Relaxed structures from a DFT study of these cases:
- a 2-atom Ti cluster on bare θ-TaN(0001), ending in Ta
- a single Ti adatom on bare θ-TaN(0001), ending in Ta
- a 3-atom Ti cluster on bare θ-TaN(0001), ending in Ta
- a 4-atom Ti cluster on bare θ-TaN(0001), ending in Ta
- a 5-atom Ti cluster on bare θ-TaN(0001), ending in Ta
- a 6-atom Ti cluster on bare θ-TaN(0001), ending in Ta

They can include metastable forms and reference structures, such as a clean host or a free molecule. Learned potentials proposed many of the starting structures, and made any amorphous part.

A slab (N36Ta48Ti, net moment 1.7 μB), relaxed in PBEsol with the first 36 atoms held:
85
Lattice="10.1499 0 0 -5.0749 8.79 0 0 0 27.1" pbc="T T F"
Ta 0 0 2
Ta 5.075 0 2
Ta 2.537 1.465 2
Ta 7.612 1.465 2
Ta 0 2.93 2
Ta 5.075 2.93 2
Ta -2.538 4.395 2
Ta 2.537 4.395 2
Ta 0 5.86 2
Ta 5.075 5.86 2
Ta -2.538 7.325 2
Ta 2.537 7.325 2
N 3.383 0 3.44
N 8.458 0 3.44
N 0.846 1.465 3.44
N 5.921 1.465 3.44
N -1.692 2.93 3.44
N 3.383 2.93 3.44
N 0.846 4.395 3.44
N 5.921 4.395 3.44
N -1.692 5.86 3.44
N 3.383 5.86 3.44
N -4.229 7.325 3.44
N 0.846 7.325 3.44
Ta 0 0 4.88
Ta 5.075 0 4.88
Ta 2.537 1.465 4.88
Ta 7.612 1.465 4.88
Ta 0 2.93 4.88
Ta 5.075 2.93 4.88
Ta -2.538 4.395 4.88
Ta 2.537 4.395 4.88
Ta 0 5.86 4.88
Ta 5.075 5.86 4.88
Ta -2.538 7.325 4.88
Ta 2.537 7.325 4.88
N 3.383 0.001 6.317
N 8.457 -0.001 6.318
N 0.846 1.465 6.319
N 5.922 1.467 6.316
N -1.692 2.931 6.319
N 3.383 2.929 6.319
N 0.847 4.393 6.316
N 5.922 4.395 6.319
N -1.692 5.859 6.316
N 3.383 5.861 6.319
N 0.846 7.325 6.316
N 5.918 7.325 6.316
Ta 5.076 0.003 7.751
Ta 10.148 0.001 7.757
Ta 2.538 1.464 7.762
Ta 7.614 1.467 7.757
Ta 0 2.928 7.758
Ta 5.075 2.932 7.757
Ta -2.537 4.396 7.761
Ta 2.539 4.394 7.758
Ta 0.001 5.857 7.75
Ta 5.073 5.86 7.758
Ta -2.541 7.325 7.751
Ta 2.536 7.325 7.761
N 3.381 0.004 9.167
N 8.46 0.002 9.172
N 0.844 1.466 9.172
N 5.934 1.488 9.154
N -1.691 2.928 9.172
N 3.383 2.932 9.172
N 0.859 4.371 9.154
N 5.918 4.395 9.172
N -1.695 5.856 9.165
N 3.385 5.86 9.171
N 0.85 7.326 9.166
N 5.893 7.325 9.154
Ta 5.087 0.022 10.589
Ta 2.536 1.465 10.638
Ta 7.613 1.47 10.623
Ta 0.003 2.929 10.626
Ta 5.079 2.932 10.624
Ta -2.538 4.396 10.637
Ta 2.536 4.389 10.626
Ta 0.012 5.839 10.587
Ta 5.07 5.862 10.625
Ta -2.563 7.325 10.589
Ta 2.537 7.324 10.637
Ta 5.071 8.787 10.623
Ti -0.842 7.316 12.665

A slab (N36Ta48Ti, net moment 5 μB), relaxed in r2SCAN+rVV10 with the first 36 atoms held:
85
Lattice="10.1499 0 0 -5.0749 8.79 0 0 0 27.1" pbc="T T F"
Ta 0 0 2
Ta 5.075 0 2
Ta 2.537 1.465 2
Ta 7.612 1.465 2
Ta 0 2.93 2
Ta 5.075 2.93 2
Ta -2.538 4.395 2
Ta 2.537 4.395 2
Ta 0 5.86 2
Ta 5.075 5.86 2
Ta -2.538 7.325 2
Ta 2.537 7.325 2
N 3.383 0 3.44
N 8.458 0 3.44
N 0.846 1.465 3.44
N 5.921 1.465 3.44
N -1.692 2.93 3.44
N 3.383 2.93 3.44
N 0.846 4.395 3.44
N 5.921 4.395 3.44
N -1.692 5.86 3.44
N 3.383 5.86 3.44
N -4.229 7.325 3.44
N 0.846 7.325 3.44
Ta 0 0 4.88
Ta 5.075 0 4.88
Ta 2.537 1.465 4.88
Ta 7.612 1.465 4.88
Ta 0 2.93 4.88
Ta 5.075 2.93 4.88
Ta -2.538 4.395 4.88
Ta 2.537 4.395 4.88
Ta 0 5.86 4.88
Ta 5.075 5.86 4.88
Ta -2.538 7.325 4.88
Ta 2.537 7.325 4.88
N 3.382 0.001 6.322
N 8.457 0 6.325
N 0.846 1.465 6.324
N 5.922 1.467 6.322
N -1.692 2.931 6.324
N 3.383 2.929 6.324
N 0.847 4.393 6.322
N 5.921 4.395 6.325
N -1.693 5.859 6.322
N 3.382 5.86 6.325
N 0.847 7.325 6.322
N 5.918 7.325 6.322
Ta 5.076 0.002 7.76
Ta 10.147 0 7.77
Ta 2.538 1.464 7.773
Ta 7.614 1.467 7.77
Ta 0.001 2.928 7.769
Ta 5.076 2.932 7.77
Ta -2.537 4.396 7.773
Ta 2.539 4.393 7.769
Ta 0.001 5.858 7.76
Ta 5.072 5.86 7.77
Ta -2.54 7.325 7.76
Ta 2.536 7.325 7.773
N 3.382 0.002 9.181
N 8.458 0.001 9.189
N 0.845 1.465 9.189
N 5.932 1.484 9.17
N -1.691 2.929 9.189
N 3.384 2.931 9.189
N 0.857 4.375 9.169
N 5.919 4.396 9.189
N -1.693 5.858 9.181
N 3.383 5.859 9.189
N 0.848 7.325 9.181
N 5.898 7.325 9.17
Ta 5.088 0.023 10.614
Ta 0.013 5.837 10.615
Ta -2.564 7.325 10.614
Ta 2.541 1.459 10.665
Ta 7.611 1.474 10.656
Ta 0.009 2.926 10.654
Ta 5.084 2.934 10.656
Ta -2.534 4.401 10.666
Ta 2.536 4.385 10.654
Ta 5.067 5.866 10.655
Ta 2.531 7.325 10.666
Ta 5.067 8.784 10.656
Ti -0.845 7.322 12.716

A slab (N36Ta48Ti, net moment 1.5 μB), relaxed in RPBE with the first 36 atoms held:
85
Lattice="10.1499 0 0 -5.0749 8.79 0 0 0 27.1" pbc="T T F"
Ta 0 0 2
Ta 5.075 0 2
Ta 2.537 1.465 2
Ta 7.612 1.465 2
Ta 0 2.93 2
Ta 5.075 2.93 2
Ta -2.538 4.395 2
Ta 2.537 4.395 2
Ta 0 5.86 2
Ta 5.075 5.86 2
Ta -2.538 7.325 2
Ta 2.537 7.325 2
N 3.383 0 3.44
N 8.458 0 3.44
N 0.846 1.465 3.44
N 5.921 1.465 3.44
N -1.692 2.93 3.44
N 3.383 2.93 3.44
N 0.846 4.395 3.44
N 5.921 4.395 3.44
N -1.692 5.86 3.44
N 3.383 5.86 3.44
N -4.229 7.325 3.44
N 0.846 7.325 3.44
Ta 0 0 4.88
Ta 5.075 0 4.88
Ta 2.537 1.465 4.88
Ta 7.612 1.465 4.88
Ta 0 2.93 4.88
Ta 5.075 2.93 4.88
Ta -2.538 4.395 4.88
Ta 2.537 4.395 4.88
Ta 0 5.86 4.88
Ta 5.075 5.86 4.88
Ta -2.538 7.325 4.88
Ta 2.537 7.325 4.88
N 3.383 0.001 6.344
N 8.457 -0.001 6.347
N 0.846 1.465 6.347
N 5.921 1.467 6.344
N -1.692 2.931 6.347
N 3.383 2.929 6.347
N 0.847 4.394 6.344
N 5.921 4.395 6.347
N -1.692 5.859 6.344
N 3.383 5.861 6.347
N 0.846 7.325 6.344
N 5.919 7.325 6.344
Ta 5.076 0.002 7.806
Ta 10.148 0 7.813
Ta 2.538 1.464 7.816
Ta 7.613 1.466 7.813
Ta 0 2.928 7.813
Ta 5.075 2.932 7.813
Ta -2.537 4.396 7.817
Ta 2.538 4.394 7.813
Ta 0.001 5.858 7.806
Ta 5.073 5.86 7.813
Ta -2.54 7.325 7.806
Ta 2.536 7.325 7.817
N 3.381 0.004 9.249
N 5.933 1.486 9.237
N 0.858 4.374 9.237
N -1.694 5.856 9.249
N 0.85 7.325 9.249
N 5.897 7.325 9.237
N 8.46 0.001 9.255
N 0.844 1.466 9.255
N 3.383 2.932 9.255
N 8.458 2.928 9.255
N 5.918 4.394 9.255
N 3.385 5.859 9.255
Ta 5.087 0.021 10.704
Ta 7.612 1.47 10.738
Ta 0.004 2.928 10.737
Ta 5.079 2.932 10.738
Ta 2.538 4.391 10.737
Ta 0.012 5.839 10.704
Ta 5.071 5.862 10.738
Ta -2.562 7.325 10.704
Ta 5.071 8.788 10.738
Ta 2.537 1.466 10.751
Ta -2.538 4.395 10.751
Ta 2.538 7.325 10.751
Ti -0.846 7.324 12.839

A slab (N36Ta48Ti2), relaxed in PBEsol with the first 36 atoms held:
86
Lattice="10.1499 0 0 -5.0749 8.79 0 0 0 27.1" pbc="T T F"
Ta 0 0 2
Ta 5.075 0 2
Ta 2.537 1.465 2
Ta 7.612 1.465 2
Ta 0 2.93 2
Ta 5.075 2.93 2
Ta -2.538 4.395 2
Ta 2.537 4.395 2
Ta 0 5.86 2
Ta 5.075 5.86 2
Ta -2.538 7.325 2
Ta 2.537 7.325 2
N 3.383 0 3.44
N 8.458 0 3.44
N 0.846 1.465 3.44
N 5.921 1.465 3.44
N -1.692 2.93 3.44
N 3.383 2.93 3.44
N 0.846 4.395 3.44
N 5.921 4.395 3.44
N -1.692 5.86 3.44
N 3.383 5.86 3.44
N -4.229 7.325 3.44
N 0.846 7.325 3.44
Ta 0 0 4.88
Ta 5.075 0 4.88
Ta 2.537 1.465 4.88
Ta 7.612 1.465 4.88
Ta 0 2.93 4.88
Ta 5.075 2.93 4.88
Ta -2.538 4.395 4.88
Ta 2.537 4.395 4.88
Ta 0 5.86 4.88
Ta 5.075 5.86 4.88
Ta -2.538 7.325 4.88
Ta 2.537 7.325 4.88
N 3.382 0 6.317
N 8.459 0.002 6.319
N 0.846 1.464 6.318
N 5.92 1.465 6.318
N -1.692 2.93 6.317
N 3.384 2.927 6.319
N 0.846 4.393 6.315
N 5.922 4.393 6.317
N -1.693 5.86 6.318
N 3.381 5.86 6.313
N -4.228 7.327 6.317
N 0.846 7.327 6.315
Ta 0.002 5.86 7.748
Ta 5.072 5.86 7.746
Ta 0 0 7.761
Ta 5.074 0.005 7.759
Ta 2.537 1.463 7.761
Ta 7.611 1.467 7.761
Ta -0.001 2.925 7.759
Ta 5.075 2.93 7.761
Ta 2.536 4.391 7.753
Ta 7.612 4.393 7.758
Ta -2.538 7.327 7.759
Ta 2.536 7.329 7.753
N 3.354 5.86 9.146
N 0.859 7.353 9.15
N 3.393 0.016 9.166
N 8.458 0.004 9.171
N 0.843 1.464 9.182
N 5.916 1.465 9.181
N -1.681 2.913 9.165
N 3.384 2.927 9.171
N 0.859 4.366 9.15
N 5.908 4.388 9.164
N -1.701 5.861 9.169
N 5.908 7.332 9.165
Ta -0.002 0.007 10.64
Ta 2.54 1.457 10.627
Ta 7.619 1.472 10.628
Ta 0.003 2.936 10.634
Ta 5.07 2.921 10.639
Ta -2.534 4.405 10.639
Ta 2.547 4.38 10.625
Ta 0.04 5.862 10.57
Ta 5.03 5.86 10.567
Ta -2.532 7.316 10.641
Ta 2.549 7.339 10.624
Ta 0.004 8.786 10.634
Ti -1.298 5.846 12.737
Ti 6.483 5.854 12.718

A slab (N36Ta48Ti2, net moment 3.1 μB), relaxed in r2SCAN+rVV10 with the first 36 atoms held:
86
Lattice="10.1499 0 0 -5.0749 8.79 0 0 0 27.1" pbc="T T F"
Ta 0 0 2
Ta 5.075 0 2
Ta 2.537 1.465 2
Ta 7.612 1.465 2
Ta 0 2.93 2
Ta 5.075 2.93 2
Ta -2.538 4.395 2
Ta 2.537 4.395 2
Ta 0 5.86 2
Ta 5.075 5.86 2
Ta -2.538 7.325 2
Ta 2.537 7.325 2
N 3.383 0 3.44
N 8.458 0 3.44
N 0.846 1.465 3.44
N 5.921 1.465 3.44
N -1.692 2.93 3.44
N 3.383 2.93 3.44
N 0.846 4.395 3.44
N 5.921 4.395 3.44
N -1.692 5.86 3.44
N 3.383 5.86 3.44
N -4.229 7.325 3.44
N 0.846 7.325 3.44
Ta 0 0 4.88
Ta 5.075 0 4.88
Ta 2.537 1.465 4.88
Ta 7.612 1.465 4.88
Ta 0 2.93 4.88
Ta 5.075 2.93 4.88
Ta -2.538 4.395 4.88
Ta 2.537 4.395 4.88
Ta 0 5.86 4.88
Ta 5.075 5.86 4.88
Ta -2.538 7.325 4.88
Ta 2.537 7.325 4.88
N 3.382 0 6.325
N 8.458 0.003 6.325
N 0.845 1.464 6.324
N 5.92 1.466 6.324
N -1.692 2.93 6.325
N 3.384 2.927 6.325
N 0.846 4.391 6.319
N 5.923 4.392 6.323
N -1.695 5.86 6.324
N 3.381 5.86 6.318
N -4.227 7.328 6.322
N 0.846 7.329 6.319
Ta 0 0 7.773
Ta 5.074 0.005 7.771
Ta 2.536 1.463 7.774
Ta 7.611 1.467 7.774
Ta -0.001 2.925 7.771
Ta 5.075 2.93 7.773
Ta -2.537 4.393 7.775
Ta 2.536 4.39 7.763
Ta 0.001 5.86 7.752
Ta 5.075 5.86 7.753
Ta -2.537 7.327 7.774
Ta 2.536 7.33 7.763
N 3.392 0.012 9.191
N 8.457 0.003 9.188
N 0.839 1.464 9.199
N 5.914 1.465 9.199
N -1.683 2.918 9.192
N 3.382 2.927 9.188
N 0.86 4.366 9.161
N 5.914 4.383 9.182
N -1.704 5.86 9.186
N 3.356 5.86 9.156
N 5.912 7.337 9.18
N 0.86 7.354 9.162
Ta 0.054 5.858 10.567
Ta 5.019 5.86 10.573
Ta 5.076 0.006 10.665
Ta 10.142 0.004 10.667
Ta 2.543 1.458 10.659
Ta 7.618 1.473 10.659
Ta 0 2.924 10.665
Ta 5.069 2.926 10.667
Ta -2.534 4.407 10.695
Ta 2.55 4.382 10.657
Ta -2.537 7.315 10.691
Ta 2.55 7.338 10.657
Ti -1.09 5.898 12.775
Ti 6.34 5.865 12.766

A slab (N36Ta48Ti2), relaxed in RPBE with the first 36 atoms held:
86
Lattice="10.1499 0 0 -5.0749 8.79 0 0 0 27.1" pbc="T T F"
Ta 0 0 2
Ta 5.075 0 2
Ta 2.537 1.465 2
Ta 7.612 1.465 2
Ta 0 2.93 2
Ta 5.075 2.93 2
Ta -2.538 4.395 2
Ta 2.537 4.395 2
Ta 0 5.86 2
Ta 5.075 5.86 2
Ta -2.538 7.325 2
Ta 2.537 7.325 2
N 3.383 0 3.44
N 8.458 0 3.44
N 0.846 1.465 3.44
N 5.921 1.465 3.44
N -1.692 2.93 3.44
N 3.383 2.93 3.44
N 0.846 4.395 3.44
N 5.921 4.395 3.44
N -1.692 5.86 3.44
N 3.383 5.86 3.44
N -4.229 7.325 3.44
N 0.846 7.325 3.44
Ta 0 0 4.88
Ta 5.075 0 4.88
Ta 2.537 1.465 4.88
Ta 7.612 1.465 4.88
Ta 0 2.93 4.88
Ta 5.075 2.93 4.88
Ta -2.538 4.395 4.88
Ta 2.537 4.395 4.88
Ta 0 5.86 4.88
Ta 5.075 5.86 4.88
Ta -2.538 7.325 4.88
Ta 2.537 7.325 4.88
N 3.383 0 6.347
N 8.459 0.002 6.347
N 0.845 1.464 6.347
N 5.92 1.466 6.346
N -1.692 2.93 6.346
N 3.384 2.928 6.347
N 0.846 4.393 6.343
N 5.922 4.393 6.345
N -1.693 5.86 6.346
N 3.381 5.86 6.341
N -4.228 7.327 6.345
N 0.846 7.327 6.343
Ta 0 -0.001 7.817
Ta 5.074 0.005 7.815
Ta 2.537 1.462 7.816
Ta 7.611 1.467 7.816
Ta -0.001 2.925 7.814
Ta 5.075 2.93 7.816
Ta -2.538 4.394 7.815
Ta 2.536 4.391 7.807
Ta 0.002 5.86 7.802
Ta 5.074 5.86 7.801
Ta -2.537 7.326 7.817
Ta 2.536 7.329 7.807
N 0.859 4.369 9.231
N 5.909 4.387 9.247
N 3.357 5.86 9.226
N 0.859 7.351 9.231
N 3.391 0.012 9.253
N 8.457 0.005 9.257
N 0.841 1.465 9.266
N 5.916 1.465 9.267
N -1.683 2.916 9.251
N 3.382 2.926 9.255
N -1.699 5.861 9.255
N 5.911 7.334 9.251
Ta 2.54 1.455 10.739
Ta 7.617 1.475 10.742
Ta 0.003 2.932 10.747
Ta 2.546 4.382 10.738
Ta 0.046 5.864 10.677
Ta 5.028 5.861 10.675
Ta 2.547 7.339 10.738
Ta 0.003 8.788 10.748
Ta -0.004 0.009 10.754
Ta 5.068 2.922 10.753
Ta -2.537 4.402 10.761
Ta -2.531 7.312 10.771
Ti -1.264 5.804 12.904
Ti 6.453 5.838 12.891

A slab (N36Ta48Ti3), relaxed in PBEsol with the first 36 atoms held:
87
Lattice="10.1499 0 0 -5.0749 8.79 0 0 0 27.1" pbc="T T F"
Ta 0 0 2
Ta 5.075 0 2
Ta 2.537 1.465 2
Ta 7.612 1.465 2
Ta 0 2.93 2
Ta 5.075 2.93 2
Ta -2.538 4.395 2
Ta 2.537 4.395 2
Ta 0 5.86 2
Ta 5.075 5.86 2
Ta -2.538 7.325 2
Ta 2.537 7.325 2
N 3.383 0 3.44
N 8.458 0 3.44
N 0.846 1.465 3.44
N 5.921 1.465 3.44
N -1.692 2.93 3.44
N 3.383 2.93 3.44
N 0.846 4.395 3.44
N 5.921 4.395 3.44
N -1.692 5.86 3.44
N 3.383 5.86 3.44
N -4.229 7.325 3.44
N 0.846 7.325 3.44
Ta 0 0 4.88
Ta 5.075 0 4.88
Ta 2.537 1.465 4.88
Ta 7.612 1.465 4.88
Ta 0 2.93 4.88
Ta 5.075 2.93 4.88
Ta -2.538 4.395 4.88
Ta 2.537 4.395 4.88
Ta 0 5.86 4.88
Ta 5.075 5.86 4.88
Ta -2.538 7.325 4.88
Ta 2.537 7.325 4.88
N 3.383 0 6.32
N 8.457 0 6.32
N 0.846 1.466 6.32
N 5.921 1.465 6.323
N -1.691 2.928 6.32
N 3.384 2.932 6.32
N 0.846 4.395 6.323
N 5.921 4.394 6.319
N -1.692 5.86 6.32
N 3.382 5.86 6.32
N -4.229 7.325 6.321
N 0.843 7.325 6.32
Ta -0.001 0.001 7.753
Ta 5.075 0.001 7.759
Ta 2.539 1.469 7.753
Ta 7.611 1.464 7.759
Ta 0.001 2.931 7.759
Ta 5.076 2.929 7.759
Ta -2.535 4.391 7.753
Ta 2.536 4.396 7.759
Ta 0 5.859 7.759
Ta 5.074 5.86 7.753
Ta -2.537 7.325 7.753
Ta 2.533 7.325 7.753
N 3.399 0.016 9.164
N 8.437 0.006 9.164
N 0.851 1.487 9.164
N 5.92 1.465 9.183
N -1.686 2.919 9.171
N 3.389 2.941 9.172
N 0.845 4.395 9.183
N 5.926 4.374 9.164
N -1.676 5.844 9.164
N 3.362 5.854 9.163
N -4.229 7.325 9.179
N 0.833 7.325 9.171
Ta 5.074 0.007 10.641
Ta 10.128 0.035 10.62
Ta 2.556 1.5 10.599
Ta 7.606 1.461 10.641
Ta 0.006 2.933 10.641
Ta 5.081 2.927 10.641
Ta -2.518 4.36 10.598
Ta 2.531 4.4 10.641
Ta 5.054 5.825 10.619
Ta 0 5.854 10.641
Ta -2.497 7.324 10.62
Ta 2.497 7.325 10.598
Ti 6.734 5.911 12.735
Ti 4.285 7.323 12.734
Ti -3.417 8.733 12.736

A slab (N36Ta48Ti3, net moment 4 μB), relaxed in r2SCAN+rVV10 with the first 36 atoms held:
87
Lattice="10.1499 0 0 -5.0749 8.79 0 0 0 27.1" pbc="T T F"
Ta 0 0 2
Ta 5.075 0 2
Ta 2.537 1.465 2
Ta 7.612 1.465 2
Ta 0 2.93 2
Ta 5.075 2.93 2
Ta -2.538 4.395 2
Ta 2.537 4.395 2
Ta 0 5.86 2
Ta 5.075 5.86 2
Ta -2.538 7.325 2
Ta 2.537 7.325 2
N 3.383 0 3.44
N 8.458 0 3.44
N 0.846 1.465 3.44
N 5.921 1.465 3.44
N -1.692 2.93 3.44
N 3.383 2.93 3.44
N 0.846 4.395 3.44
N 5.921 4.395 3.44
N -1.692 5.86 3.44
N 3.383 5.86 3.44
N -4.229 7.325 3.44
N 0.846 7.325 3.44
Ta 0 0 4.88
Ta 5.075 0 4.88
Ta 2.537 1.465 4.88
Ta 7.612 1.465 4.88
Ta 0 2.93 4.88
Ta 5.075 2.93 4.88
Ta -2.538 4.395 4.88
Ta 2.537 4.395 4.88
Ta 0 5.86 4.88
Ta 5.075 5.86 4.88
Ta -2.538 7.325 4.88
Ta 2.537 7.325 4.88
N 3.384 0 6.325
N 8.458 0.001 6.326
N 0.845 1.465 6.326
N 5.921 1.465 6.329
N -1.69 2.927 6.326
N 3.385 2.933 6.326
N 0.845 4.395 6.329
N 5.921 4.394 6.326
N -1.691 5.86 6.326
N 3.383 5.859 6.325
N -4.229 7.325 6.327
N 0.843 7.325 6.326
Ta -0.001 0.001 7.769
Ta 5.075 0.001 7.771
Ta 2.538 1.468 7.761
Ta 7.612 1.464 7.771
Ta 0.001 2.93 7.771
Ta 5.076 2.93 7.771
Ta -2.536 4.392 7.763
Ta 2.536 4.396 7.771
Ta -0.001 5.859 7.771
Ta 5.074 5.859 7.765
Ta -2.537 7.325 7.765
Ta 2.534 7.326 7.761
N 3.397 0.013 9.18
N 8.443 0.007 9.184
N 0.847 1.481 9.185
N 5.921 1.465 9.202
N -1.684 2.917 9.187
N 3.39 2.944 9.183
N 0.845 4.395 9.202
N 5.925 4.377 9.182
N -1.678 5.847 9.182
N 3.365 5.854 9.18
N -4.228 7.323 9.196
N 0.83 7.326 9.182
Ta 2.564 1.511 10.613
Ta -2.513 4.352 10.619
Ta 5.053 5.829 10.646
Ta -2.499 7.328 10.646
Ta 2.484 7.325 10.612
Ta -0.012 0.02 10.665
Ta 5.072 0.011 10.673
Ta 7.608 1.458 10.672
Ta 0.008 2.931 10.672
Ta 5.084 2.925 10.672
Ta 2.529 4.403 10.674
Ta -0.001 5.85 10.672
Ti 1.749 0.062 12.778
Ti -3.398 5.886 12.766
Ti 4.143 7.305 12.779

A slab (N36Ta48Ti3), relaxed in RPBE with the first 36 atoms held:
87
Lattice="10.1499 0 0 -5.0749 8.79 0 0 0 27.1" pbc="T T F"
Ta 0 0 2
Ta 5.075 0 2
Ta 2.537 1.465 2
Ta 7.612 1.465 2
Ta 0 2.93 2
Ta 5.075 2.93 2
Ta -2.538 4.395 2
Ta 2.537 4.395 2
Ta 0 5.86 2
Ta 5.075 5.86 2
Ta -2.538 7.325 2
Ta 2.537 7.325 2
N 3.383 0 3.44
N 8.458 0 3.44
N 0.846 1.465 3.44
N 5.921 1.465 3.44
N -1.692 2.93 3.44
N 3.383 2.93 3.44
N 0.846 4.395 3.44
N 5.921 4.395 3.44
N -1.692 5.86 3.44
N 3.383 5.86 3.44
N -4.229 7.325 3.44
N 0.846 7.325 3.44
Ta 0 0 4.88
Ta 5.075 0 4.88
Ta 2.537 1.465 4.88
Ta 7.612 1.465 4.88
Ta 0 2.93 4.88
Ta 5.075 2.93 4.88
Ta -2.538 4.395 4.88
Ta 2.537 4.395 4.88
Ta 0 5.86 4.88
Ta 5.075 5.86 4.88
Ta -2.538 7.325 4.88
Ta 2.537 7.325 4.88
N 3.383 0 6.349
N 8.457 0 6.349
N 0.846 1.466 6.349
N -1.691 2.928 6.349
N 3.384 2.932 6.349
N 5.921 4.395 6.349
N -1.692 5.86 6.349
N 3.383 5.86 6.349
N -4.229 7.325 6.35
N 0.844 7.325 6.349
N 5.921 1.465 6.352
N 0.846 4.395 6.352
Ta 0 0 7.81
Ta 5.074 0.001 7.814
Ta 2.539 1.467 7.808
Ta 7.612 1.464 7.814
Ta 0.001 2.93 7.814
Ta 5.075 2.93 7.814
Ta -2.536 4.393 7.808
Ta 2.537 4.396 7.814
Ta 0 5.859 7.814
Ta 5.075 5.86 7.81
Ta -2.538 7.325 7.81
Ta 2.535 7.325 7.808
N 3.397 0.011 9.249
N 8.441 0.007 9.249
N 0.848 1.483 9.249
N 5.923 4.377 9.249
N -1.678 5.849 9.249
N 3.366 5.853 9.249
N 5.92 1.465 9.267
N -1.687 2.921 9.254
N 3.388 2.939 9.254
N 0.846 4.395 9.267
N -4.229 7.325 9.267
N 0.835 7.325 9.254
Ta -0.021 0.035 10.742
Ta 2.559 1.502 10.708
Ta -2.516 4.358 10.708
Ta 5.055 5.826 10.742
Ta -2.497 7.325 10.742
Ta 2.494 7.325 10.708
Ta 5.074 0.007 10.754
Ta 7.606 1.461 10.754
Ta 0.007 2.933 10.754
Ta 5.082 2.927 10.754
Ta 2.531 4.399 10.754
Ta -0.001 5.852 10.754
Ti 6.745 5.896 12.907
Ti 4.269 7.325 12.908
Ti -3.406 8.752 12.907

A slab (N36Ta48Ti4), relaxed in PBEsol with the first 36 atoms held:
88
Lattice="10.1499 0 0 -5.0749 8.79 0 0 0 27.1" pbc="T T F"
Ta 0 0 2
Ta 5.075 0 2
Ta 2.537 1.465 2
Ta 7.612 1.465 2
Ta 0 2.93 2
Ta 5.075 2.93 2
Ta -2.538 4.395 2
Ta 2.537 4.395 2
Ta 0 5.86 2
Ta 5.075 5.86 2
Ta -2.538 7.325 2
Ta 2.537 7.325 2
N 3.383 0 3.44
N 8.458 0 3.44
N 0.846 1.465 3.44
N 5.921 1.465 3.44
N -1.692 2.93 3.44
N 3.383 2.93 3.44
N 0.846 4.395 3.44
N 5.921 4.395 3.44
N -1.692 5.86 3.44
N 3.383 5.86 3.44
N -4.229 7.325 3.44
N 0.846 7.325 3.44
Ta 0 0 4.88
Ta 5.075 0 4.88
Ta 2.537 1.465 4.88
Ta 7.612 1.465 4.88
Ta 0 2.93 4.88
Ta 5.075 2.93 4.88
Ta -2.538 4.395 4.88
Ta 2.537 4.395 4.88
Ta 0 5.86 4.88
Ta 5.075 5.86 4.88
Ta -2.538 7.325 4.88
Ta 2.537 7.325 4.88
N 3.381 -0.001 6.32
N 8.461 0.001 6.314
N 0.848 1.464 6.317
N 5.916 1.465 6.317
N 3.383 2.929 6.32
N 8.455 2.931 6.316
N 0.848 4.394 6.314
N 5.919 4.396 6.32
N -1.695 5.86 6.318
N 3.385 5.859 6.317
N -4.228 7.324 6.32
N 0.845 7.326 6.314
Ta 7.608 1.466 7.748
Ta 0.001 2.93 7.746
Ta -0.001 5.862 7.747
Ta 2.541 7.327 7.748
Ta 5.071 0.001 7.76
Ta 2.538 1.462 7.766
Ta 5.069 2.933 7.766
Ta 2.541 4.393 7.757
Ta 7.605 4.399 7.76
Ta 5.075 5.86 7.765
Ta -2.537 7.325 7.766
Ta -5.069 8.788 7.759
N 8.48 0.002 9.144
N 8.434 2.932 9.147
N 0.854 1.446 9.168
N 5.889 1.464 9.162
N 3.391 2.917 9.185
N 0.86 4.398 9.152
N 5.904 4.395 9.18
N -1.705 5.865 9.171
N 3.398 5.868 9.165
N -4.227 7.328 9.189
N 0.844 7.342 9.159
N -1.692 8.787 9.186
Ta 0 0.017 10.645
Ta 7.574 1.45 10.589
Ta 2.544 1.452 10.64
Ta -0.051 2.922 10.598
Ta 2.567 4.425 10.644
Ta 0.013 5.844 10.588
Ta -2.542 7.313 10.648
Ta 2.567 7.356 10.585
Ta -0.012 8.764 10.647
Ta 5.079 2.905 10.651
Ta 7.605 4.368 10.661
Ta 5.093 5.873 10.651
Ti 1.638 6.096 12.74
Ti 8.539 2.567 12.758
Ti 1.185 3.509 12.837
Ti -1.075 5.105 12.898
